Relaxed structures from a DFT study of these cases:
- an O vacancy with added H near the interface of amorphous HfO2 on amorphous Al2O3
- an O vacancy near the interface of amorphous HfO2 on amorphous Al2O3

They can include metastable forms and reference structures, such as a clean host or a free molecule. Learned potentials proposed many of the starting structures, and made any amorphous part.

A periodic cell (Al52HHf40O157, charge +3), relaxed in r2SCAN:
250
Lattice="11 0 0 0 11 0 0 0 23.3476" pbc="T T T"
Al 3.335 7.152 0.011
O 0.768 4.488 0.129
Hf 0.08 6.525 0.237
Hf 1.223 9.46 0.299
Hf 4.705 2.261 0.435
O 9.684 3.076 0.495
O 3.79 5.439 0.527
O 2.462 0.126 0.57
O 7.114 7.229 0.647
Hf 8.185 1.834 0.793
Hf 8.079 8.915 1.05
Hf 4.516 9.99 1.011
O 10.07 8.202 1.135
O 1.807 7.593 1.169
O 4.423 7.829 1.344
O 8.604 10.971 1.475
O 7.506 4.951 1.559
O 0.97 1.88 1.655
Hf 5.408 5.789 1.791
O 6.335 9.8 1.776
O 5.092 3.727 1.948
O 4.44 1.101 2.02
O 10.208 5.603 2.005
Hf 0.053 3.704 2.088
O 0.931 9.832 2.334
Hf 2.337 0.674 2.735
O 7.102 1.771 2.657
O 1.719 4.356 2.849
O 3.505 9.894 2.82
Hf 2.912 7.961 3.056
Hf 10.683 8.336 3.115
O 8.459 9.015 3.141
Hf 8.477 5.252 3.279
O 3.962 6.282 3.335
Hf 7.41 10.872 3.304
O 9.553 3.458 3.516
O 6.628 6.438 3.482
Hf 5.277 2.583 3.648
O 1.198 7.157 3.599
O 3.437 1.827 4.091
O 9.43 6.958 4.154
O 1.228 0.819 4.413
O 7.101 4.001 4.35
Hf 2.582 5.057 4.403
O 8.926 0.53 4.505
O 4.503 4.204 4.543
Hf 7.461 7.943 4.691
O 6.336 9.75 4.672
Hf 8.373 2.5 5.025
O 10.775 9.138 4.953
O 6.421 1.609 5.226
O 3.136 8.225 5.245
Hf 10.735 0.089 5.456
O 1.818 3.494 5.455
Hf 5.771 5.549 5.476
O 1.312 6.051 5.821
O 7.783 6.096 5.758
O 5.718 7.57 5.791
Hf 2.578 1.621 6.023
Hf 4.686 9.345 5.972
O 4.146 0.272 6.053
O 10.259 2.05 6.147
Hf 10.384 7.211 6.079
O 10.055 5.123 6.178
O 8.569 8.639 6.197
O 3.882 5.626 6.579
O 1.383 0.046 6.826
O 4.252 2.793 6.812
O 8.14 3.171 6.911
Hf 0.715 4.23 6.948
Hf 2.593 7.183 7.047
Hf 5.604 1.318 7.229
O 0.814 8.22 7.272
O 6.283 5.002 7.406
O 9.863 10.654 7.413
Hf 8.371 5.108 7.481
Hf 7.9 9.854 7.59
O 5.852 10.112 7.599
O 7.654 0.849 7.67
O 1.676 2.536 7.806
O 3.662 8.759 7.833
O 9.484 6.941 7.883
Hf 9.423 1.781 8.036
Hf 4.587 4.262 8.18
O 1.642 5.558 8.259
O 10.194 3.792 8.354
Hf 0.628 9.972 8.359
O 3.911 0.886 8.629
O 5.84 2.725 8.929
O 10.998 0.877 9.355
O 4.168 5.943 9.441
O 8.388 9.235 9.366
Hf 4.28 10.04 9.395
Hf 2.199 1.75 9.605
O 8.413 5.399 9.597
O 3.307 3.6 9.713
O 2.111 10.427 9.705
Hf 9.458 7.377 9.855
O 0.029 8.69 9.916
O 8.873 2.259 9.962
O 5.766 8.537 10.004
Hf 2.2 5.385 10.142
O 5.933 0.053 10.322
Hf 9.779 4.07 10.284
O 0.941 3.781 10.449
O 2.292 7.38 10.405
Hf 5.558 1.977 10.805
O 10.615 6.016 10.911
Hf 4.435 7.344 10.882
H 4.254 3.984 11.068
Hf 7.251 9.643 11.058
O 3.688 1.437 11.184
Hf 10.184 0.963 11.291
O 3.674 9.232 11.257
Hf 1.542 9.059 11.4
O 8.351 7.817 11.473
O 1.256 1.517 11.609
O 5.041 3.883 11.648
O 8.302 0.265 11.741
O 10.157 2.958 12.027
O 5.928 6.617 12.145
O 10.951 10.205 12.072
Al 0.933 3.273 12.187
O 3.397 5.873 12.197
O 6.509 1.966 12.626
Al 2.751 1.228 12.715
Al 10.706 6.214 12.68
Al 5.12 5.207 12.835
Al 7.419 7.266 12.912
O 0.962 7.515 12.862
O 0.815 4.882 13.049
O 6.872 9.089 12.974
O 2.114 10.444 13.204
Al 8.106 1.304 13.305
O 2.287 2.938 13.342
O 8.964 5.963 13.272
Al 2.442 6.685 13.547
O 4.241 0.645 13.629
O 9.877 0.866 13.588
O 6.539 4.506 13.855
Al 0.322 10.714 13.855
O 3.493 8.11 13.955
Al 5.649 1.522 14.147
O 8.616 2.824 14.241
Al 8.265 4.53 14.172
Al 3.595 9.992 14.237
O 7.039 0.447 14.529
O 4.544 5.68 14.496
Al 6.834 9.683 14.643
Al 1.598 4.095 14.679
O 6.805 7.253 14.709
O 0.889 1.209 14.879
Al 10.242 2.155 14.892
Al 4.88 7.478 14.978
O 2.052 5.836 15.075
O 5.165 9.413 15.206
O 10.78 9.665 15.171
O 10.858 3.854 15.273
Al 5.514 4.459 15.322
O 5.298 2.675 15.489
O 8.194 9.178 15.656
O 8.412 5.19 15.84
O 3.121 10.8 15.766
Al 8.186 7.347 15.942
Al 2.219 1.33 16.032
O 2.437 3.182 15.984
O 9.982 7.073 16.09
O 9.646 1.23 16.28
Al 10.283 5.196 16.424
Al 9.31 10.421 16.369
Al 0.069 8.458 16.451
O 4.287 7.225 16.63
Al 2.356 6.266 16.82
O 5.907 4.875 16.985
Al 4.312 10.274 17.043
O 1.635 7.924 17.121
Al 5.574 2.282 17.277
O 0.761 5.517 17.33
O 7.29 2.842 17.427
Al 7.691 4.679 17.432
O 5.403 0.597 17.515
O 7.358 7.11 17.5
Al 8.584 1.667 17.593
O 10.363 9.671 17.606
O 8.054 10.997 17.632
O 2.562 1.521 17.733
Al 2.581 3.357 17.784
Al 5.592 7.536 17.795
O 9.603 4.402 17.932
O 3.224 5.13 17.917
O 5.498 9.245 17.947
O 2.939 10.052 18.204
O 4.449 3.111 18.445
Al 4.919 4.924 18.523
Al 6.768 10.315 18.616
Al 2.101 8.636 18.687
O 1.18 3.511 18.909
Al 0.21 5.028 19.008
O 9.2 2.063 19.166
O 7.662 5.136 19.159
O 5.32 6.55 19.191
Al 10.693 10.357 19.218
Al 2.687 0.491 19.261
Al 8.006 7.012 19.302
O 0.854 0.627 19.508
O 9.723 6.946 19.509
O 7.579 8.893 19.454
Al 8.856 3.842 19.635
O 0.689 8.989 19.685
O 1.131 6.257 19.95
O 3.076 7.905 19.932
O 6.711 0.438 20.099
Al 0.983 2.289 20.178
O 2.739 1.977 20.295
O 5.366 4.414 20.301
Al 3.974 3.182 20.426
O 9.461 10.761 20.387
Al 8.287 1.26 20.533
O 10.323 4.241 20.538
Al 0.017 7.558 20.462
O 3.795 10.64 20.528
Al 2.704 6.301 20.778
O 7.871 3.031 20.892
Al 5.747 6.096 20.996
O 7.272 7.021 21.028
O 2.988 4.52 21.124
Al 3.995 8.885 21.132
Al 7.252 8.774 21.174
Al 5.298 0.295 21.267
O 5.074 2.23 21.453
O 5.667 9.386 21.552
Al 6.401 3.481 21.652
O 4.337 6.963 21.721
O 0.482 2.391 21.898
Al 9.582 10.62 22.129
O 0.12 8.089 22.18
O 8.511 0.999 22.317
Al 10.409 3.859 22.329
O 6.411 5.097 22.421
O 1.958 6.333 22.433
O 8.412 9.304 22.422
O 9.475 5.546 22.707
O 3.134 8.964 22.772
Al 2.526 4.546 22.903
O 0.129 10.948 22.873
O 5.181 0.37 23.053
O 2.835 2.775 23.237
Al 1.361 1.515 23.261
O 6.635 2.714 23.311
Al 7.808 5.735 23.301

A periodic cell (Al52HHf40O157, charge +3), relaxed in r2SCAN:
250
Lattice="11 0 0 0 11 0 0 0 23.3476" pbc="T T T"
Al 3.311 7.152 0.03
O 0.762 4.496 0.141
Hf 0.07 6.538 0.222
Hf 1.204 9.472 0.347
Hf 4.701 2.273 0.438
O 9.682 3.074 0.516
O 3.77 5.443 0.536
O 2.438 0.14 0.564
O 7.123 7.237 0.635
Hf 8.186 1.829 0.814
Hf 4.528 9.98 0.988
O 10.095 8.228 1.141
Hf 8.095 8.916 1.086
O 1.759 7.581 1.183
O 4.426 7.822 1.336
O 8.599 10.963 1.479
O 7.508 4.962 1.585
O 0.974 1.904 1.666
Hf 5.396 5.799 1.808
O 6.334 9.795 1.793
O 5.093 3.737 1.938
O 4.448 1.125 2.014
O 10.228 5.661 2.03
Hf 0.079 3.739 2.114
O 0.941 9.798 2.383
Hf 2.343 0.681 2.734
O 7.116 1.767 2.671
O 3.502 9.924 2.729
O 1.711 4.37 2.927
Hf 2.951 7.992 3.092
Hf 10.739 8.206 3.123
O 8.464 8.999 3.161
Hf 8.469 5.259 3.319
Hf 7.39 10.857 3.333
O 3.992 6.291 3.351
O 9.561 3.476 3.529
O 6.632 6.457 3.491
Hf 5.274 2.599 3.645
O 1.274 7.061 3.677
O 3.446 1.807 4.094
O 9.461 6.946 4.2
O 7.086 3.982 4.336
O 1.229 0.814 4.414
O 8.941 0.508 4.492
O 4.492 4.215 4.533
Hf 2.575 5.147 4.476
Hf 7.493 7.942 4.725
O 6.369 9.739 4.736
Hf 8.379 2.479 5
O 10.822 9.073 4.959
O 3.204 8.378 5.068
O 6.428 1.581 5.197
Hf 10.743 0.039 5.432
O 1.852 3.511 5.47
Hf 5.764 5.558 5.45
O 7.793 6.044 5.713
O 5.76 7.559 5.849
Hf 2.582 1.594 6.009
O 1.373 6.069 6.02
Hf 4.65 9.279 6.017
O 4.149 0.237 6.056
O 10.27 2.017 6.133
Hf 10.481 7.206 6.135
O 10.082 5.133 6.179
O 8.598 8.607 6.239
O 3.861 5.636 6.556
O 1.376 0.001 6.816
O 4.259 2.766 6.752
O 8.16 3.168 6.88
Hf 0.711 4.185 6.955
Hf 5.617 1.279 7.185
O 6.297 5.001 7.379
O 0.894 8.178 7.36
O 9.863 10.619 7.409
Hf 8.383 5.101 7.453
Hf 2.602 6.972 7.533
O 7.678 0.831 7.596
Hf 7.886 9.835 7.591
O 5.847 10.141 7.668
O 1.642 2.479 7.784
O 9.509 6.933 7.93
O 3.695 8.702 7.889
Hf 9.431 1.756 8.008
Hf 4.624 4.19 8.118
O 10.177 3.766 8.344
Hf 0.62 9.944 8.34
O 1.572 5.385 8.414
O 3.848 0.892 8.588
O 5.866 2.68 8.835
O 4.085 5.967 9.207
O 10.99 0.853 9.351
O 8.352 9.242 9.401
Hf 4.287 10.103 9.398
Hf 2.163 1.71 9.583
O 3.363 3.501 9.628
O 8.392 5.378 9.601
O 2.086 10.401 9.702
Hf 9.374 7.367 9.908
O 10.974 8.646 9.928
O 8.891 2.231 9.954
O 5.769 8.578 9.977
O 2.269 7.301 10.176
O 5.873 0.138 10.346
Hf 9.771 4.043 10.259
Hf 2.34 5.189 10.259
O 0.977 3.683 10.453
Hf 4.407 7.348 10.71
Hf 5.413 2.232 10.788
O 10.528 5.977 10.951
Hf 7.175 9.783 11.018
O 3.625 1.419 11.182
O 3.622 9.15 11.216
Hf 10.176 0.941 11.278
Hf 1.512 9.001 11.333
O 5.223 4.035 11.491
O 1.209 1.446 11.642
O 8.296 7.844 11.603
O 8.292 0.297 11.746
O 10.151 2.967 12.034
O 3.409 5.915 12.093
O 5.824 6.753 12.102
O 10.938 10.154 12.061
Al 0.939 3.179 12.192
O 6.465 1.985 12.6
Al 10.947 6.163 12.617
Al 2.738 1.165 12.709
Al 5.181 5.23 12.709
O 1.114 7.475 12.82
Al 7.135 7.572 12.888
O 0.982 4.818 12.976
O 6.679 9.298 12.974
O 2.1 10.417 13.198
Al 8.067 1.34 13.273
O 2.293 2.849 13.361
O 4.227 0.624 13.65
O 9.853 0.848 13.58
O 9.397 5.93 13.578
Al 2.602 6.663 13.565
O 6.625 4.664 13.83
Al 0.309 10.697 13.825
O 3.523 8.144 13.996
Al 5.607 1.578 14.104
O 8.617 2.812 14.232
Al 8.308 4.494 14.221
Al 3.561 10 14.254
O 4.535 5.738 14.39
H 9.605 6.444 14.414
O 7.018 0.562 14.566
Al 1.631 4.055 14.657
O 6.813 7.323 14.675
Al 6.769 9.84 14.675
O 0.857 1.184 14.888
Al 10.238 2.123 14.878
Al 4.885 7.535 15.008
O 2.057 5.817 15.065
O 10.869 3.838 15.235
O 10.756 9.662 15.155
Al 5.528 4.549 15.26
O 5.152 9.454 15.288
O 5.284 2.782 15.404
O 8.152 9.269 15.624
O 3.054 10.771 15.775
O 8.422 5.138 15.869
Al 2.187 1.311 16.04
O 2.424 3.166 15.992
O 9.917 7.097 15.973
Al 8.127 7.492 15.975
O 9.621 1.248 16.29
Al 10.255 5.098 16.441
Al 0.054 8.466 16.428
Al 9.313 10.453 16.361
O 4.322 7.243 16.642
Al 2.287 6.248 16.817
O 5.898 4.906 16.951
Al 4.308 10.29 17.028
O 1.614 7.922 17.102
Al 5.528 2.332 17.194
O 0.69 5.546 17.327
O 5.339 0.661 17.361
O 7.252 2.836 17.403
Al 7.665 4.636 17.428
O 7.338 7.18 17.507
Al 8.54 1.663 17.6
O 10.34 9.663 17.594
O 8.043 10.985 17.643
O 2.517 1.514 17.74
Al 2.568 3.345 17.792
Al 5.575 7.589 17.84
O 9.586 4.337 17.937
O 3.188 5.148 17.897
O 5.502 9.302 18.011
O 2.937 10.049 18.204
O 4.425 3.138 18.403
Al 4.893 4.948 18.497
Al 2.093 8.635 18.678
Al 6.837 10.265 18.686
O 1.159 3.53 18.905
Al 0.176 5.046 19.033
O 7.656 5.135 19.133
O 9.167 2.05 19.168
O 5.309 6.556 19.196
Al 10.679 10.361 19.22
Al 2.673 0.489 19.264
Al 8.011 6.987 19.317
O 0.84 0.627 19.521
O 9.74 6.881 19.471
O 7.626 8.863 19.504
Al 8.845 3.829 19.641
O 0.666 8.978 19.657
O 1.136 6.26 19.941
O 3.066 7.913 19.929
O 6.703 0.432 20.095
Al 0.976 2.301 20.18
O 2.735 1.994 20.271
O 5.361 4.416 20.281
Al 3.971 3.194 20.426
Al 0.008 7.55 20.449
O 9.449 10.756 20.392
O 10.308 4.236 20.547
O 3.775 10.645 20.538
Al 8.276 1.259 20.551
Al 2.701 6.309 20.785
O 7.859 3.033 20.894
Al 5.726 6.084 21.009
O 7.267 6.988 21.029
O 2.985 4.528 21.124
Al 3.973 8.887 21.143
Al 7.245 8.735 21.223
Al 5.284 0.299 21.263
O 5.071 2.232 21.438
O 5.656 9.377 21.541
Al 6.395 3.476 21.664
O 4.322 6.964 21.722
O 0.476 2.395 21.9
Al 9.568 10.611 22.14
O 0.079 8.079 22.156
O 8.505 0.998 22.323
Al 10.394 3.856 22.352
O 6.391 5.089 22.432
O 1.945 6.339 22.429
O 8.403 9.297 22.442
O 9.458 5.529 22.716
O 3.113 8.958 22.783
Al 2.518 4.551 22.908
O 0.108 10.943 22.889
O 5.177 0.378 23.042
O 2.829 2.781 23.228
Al 1.349 1.525 23.272
O 6.637 2.705 23.312
Al 7.796 5.723 23.323

A periodic cell (Al52HHf40O157, charge +3), relaxed in r2SCAN:
250
Lattice="11 0 0 0 11 0 0 0 23.3476" pbc="T T T"
Al 3.317 7.158 0.03
O 0.764 4.505 0.139
Hf 0.073 6.547 0.222
Hf 1.207 9.485 0.332
Hf 4.707 2.29 0.439
O 9.684 3.088 0.513
O 3.775 5.451 0.538
O 2.444 0.154 0.55
O 7.112 7.238 0.645
Hf 8.189 1.841 0.809
Hf 4.529 9.99 0.977
O 10.078 8.229 1.13
Hf 8.086 8.922 1.068
O 1.749 7.597 1.195
O 4.427 7.828 1.338
O 8.594 10.97 1.468
O 7.519 4.971 1.586
O 0.979 1.915 1.662
Hf 5.414 5.817 1.8
O 6.33 9.799 1.796
O 5.102 3.75 1.945
O 4.452 1.137 2.012
O 10.236 5.667 2.029
Hf 0.079 3.747 2.107
O 0.926 9.829 2.364
Hf 2.351 0.695 2.723
O 7.126 1.775 2.678
O 3.492 9.931 2.711
O 1.714 4.381 2.921
Hf 2.957 7.999 3.092
Hf 10.743 8.235 3.097
O 8.472 9.012 3.149
Hf 8.476 5.269 3.323
Hf 7.398 10.859 3.322
O 4 6.298 3.354
O 9.559 3.477 3.515
O 6.633 6.47 3.482
Hf 5.289 2.608 3.645
O 1.27 7.089 3.695
O 3.467 1.804 4.097
O 9.472 6.966 4.18
O 7.086 3.984 4.329
O 1.242 0.834 4.403
O 8.948 0.512 4.488
O 4.494 4.217 4.545
Hf 2.591 5.147 4.462
Hf 7.509 7.954 4.716
O 6.387 9.753 4.742
O 10.833 9.093 4.942
Hf 8.383 2.481 4.987
O 3.231 8.405 5.056
O 6.436 1.595 5.213
Hf 10.757 0.054 5.416
Hf 5.766 5.567 5.447
O 1.877 3.513 5.463
O 7.807 6.04 5.667
O 5.781 7.567 5.854
Hf 2.603 1.602 6.001
O 1.413 6.068 6.018
Hf 4.671 9.288 6.024
O 4.171 0.25 6.079
O 10.287 2.026 6.124
O 10.116 5.117 6.106
Hf 10.544 7.204 6.076
O 8.615 8.61 6.228
O 3.889 5.646 6.59
O 1.409 0.009 6.795
O 4.269 2.775 6.788
O 8.184 3.169 6.87
Hf 0.734 4.193 6.936
Hf 5.63 1.289 7.203
O 0.933 8.189 7.332
O 6.325 4.994 7.358
Hf 8.413 5.112 7.388
O 9.895 10.636 7.393
Hf 2.629 6.979 7.549
O 7.699 0.855 7.615
Hf 7.908 9.857 7.563
O 5.869 10.152 7.684
O 1.639 2.475 7.781
O 9.572 6.909 7.856
O 3.715 8.71 7.881
Hf 9.457 1.766 7.995
Hf 4.661 4.199 8.151
O 10.194 3.791 8.315
Hf 0.666 9.948 8.313
O 1.566 5.403 8.412
O 3.878 0.89 8.631
O 5.878 2.681 8.883
O 0.021 0.834 9.348
O 4.122 5.958 9.258
O 8.383 9.256 9.353
Hf 4.309 10.079 9.422
O 8.397 5.397 9.523
Hf 2.185 1.711 9.576
O 3.323 3.517 9.606
O 2.112 10.395 9.713
Hf 9.432 7.383 9.826
O 0.013 8.67 9.899
O 8.963 2.255 9.966
O 5.782 8.534 9.977
Hf 9.761 4.112 10.198
O 2.3 7.314 10.154
Hf 2.331 5.213 10.253
O 5.863 0.081 10.419
O 0.939 3.724 10.495
Hf 5.414 2.178 10.824
Hf 4.459 7.317 10.781
O 10.53 6.002 10.926
Hf 7.209 9.681 11.029
Hf 10.211 0.868 11.248
O 3.589 1.442 11.204
O 3.643 9.122 11.245
Hf 1.527 8.969 11.329
O 8.314 7.82 11.443
O 5.156 3.965 11.544
O 8.322 0.257 11.725
O 1.164 1.498 11.688
O 10.125 3.02 12.064
O 3.356 5.905 12.119
O 5.896 6.658 12.139
O 10.944 10.142 12.057
Al 0.948 3.254 12.221
O 6.48 1.931 12.626
Al 2.715 1.198 12.737
Al 10.696 6.203 12.673
Al 5.146 5.175 12.759
O 0.998 7.469 12.799
H 9.504 3.072 12.893
Al 7.393 7.314 12.89
O 6.879 9.128 12.972
O 0.784 4.854 13.063
O 2.094 10.431 13.21
Al 8.057 1.241 13.257
O 8.957 5.993 13.289
O 2.279 2.926 13.375
O 4.213 0.635 13.645
O 9.874 0.88 13.572
Al 2.483 6.678 13.551
Al 0.318 10.685 13.84
O 6.513 4.513 13.897
O 8.707 2.91 14.032
O 3.473 8.118 13.978
Al 5.62 1.525 14.138
Al 8.213 4.611 14.191
Al 3.573 9.984 14.247
O 4.491 5.685 14.418
O 7.038 0.472 14.555
Al 6.815 9.704 14.643
Al 1.586 4.095 14.702
O 6.796 7.253 14.696
O 0.877 1.182 14.909
Al 10.277 2.123 14.923
Al 4.877 7.482 14.958
O 2.026 5.838 15.074
O 5.157 9.416 15.202
O 10.751 9.655 15.159
O 10.851 3.828 15.297
Al 5.432 4.471 15.312
O 5.256 2.679 15.481
O 8.169 9.188 15.656
O 3.103 10.789 15.78
O 8.408 5.174 15.857
Al 8.168 7.368 15.944
Al 2.221 1.325 16.049
O 2.429 3.181 15.998
O 9.96 7.079 16.099
O 9.564 1.244 16.254
Al 10.264 5.193 16.442
Al 9.276 10.424 16.374
Al 0.051 8.466 16.456
O 4.287 7.213 16.608
Al 2.334 6.272 16.822
O 5.873 4.881 16.969
O 1.622 7.933 17.121
Al 4.295 10.28 17.058
Al 5.54 2.291 17.269
O 0.743 5.524 17.334
O 7.259 2.846 17.407
Al 7.657 4.678 17.433
O 5.382 0.607 17.509
O 7.34 7.115 17.494
Al 8.537 1.664 17.605
O 10.355 9.7 17.599
O 8.031 10.99 17.64
O 2.554 1.524 17.747
Al 2.57 3.361 17.8
Al 5.574 7.538 17.789
O 9.587 4.398 17.941
O 3.206 5.139 17.913
O 5.482 9.248 17.95
O 2.923 10.06 18.218
O 4.433 3.123 18.446
Al 4.901 4.935 18.527
Al 6.755 10.306 18.635
Al 2.084 8.642 18.693
O 1.165 3.519 18.913
Al 0.193 5.037 19.021
O 9.176 2.063 19.161
O 7.638 5.137 19.152
O 5.303 6.559 19.188
Al 10.679 10.373 19.225
Al 2.675 0.497 19.279
Al 7.988 7.013 19.304
O 0.842 0.639 19.519
O 9.71 6.935 19.495
O 7.566 8.892 19.465
Al 8.844 3.848 19.637
O 0.664 8.993 19.673
O 3.06 7.918 19.938
O 1.119 6.268 19.951
O 6.697 0.441 20.1
Al 0.973 2.303 20.191
O 2.73 1.991 20.3
O 5.351 4.428 20.306
Al 3.963 3.197 20.443
O 9.446 10.767 20.392
Al 8.273 1.266 20.543
O 10.31 4.242 20.544
Al 10.994 7.564 20.457
O 3.784 10.648 20.54
Al 2.69 6.316 20.786
O 7.856 3.037 20.886
Al 5.731 6.103 21.009
O 7.257 7.021 21.023
O 2.971 4.536 21.127
Al 3.978 8.89 21.147
Al 7.238 8.771 21.19
Al 5.288 0.31 21.272
O 5.072 2.244 21.452
O 5.651 9.391 21.567
Al 6.399 3.491 21.663
O 4.323 6.973 21.725
O 0.473 2.404 21.906
Al 9.565 10.624 22.14
O 0.092 8.096 22.165
O 8.504 1.012 22.321
Al 10.396 3.868 22.347
O 6.404 5.106 22.431
O 1.948 6.352 22.437
O 8.396 9.309 22.429
O 9.463 5.543 22.713
O 3.115 8.964 22.786
Al 2.52 4.562 22.911
O 0.107 10.955 22.885
O 5.191 0.397 23.05
O 2.833 2.794 23.232
Al 1.355 1.537 23.268
O 6.643 2.726 23.316
Al 7.804 5.734 23.325
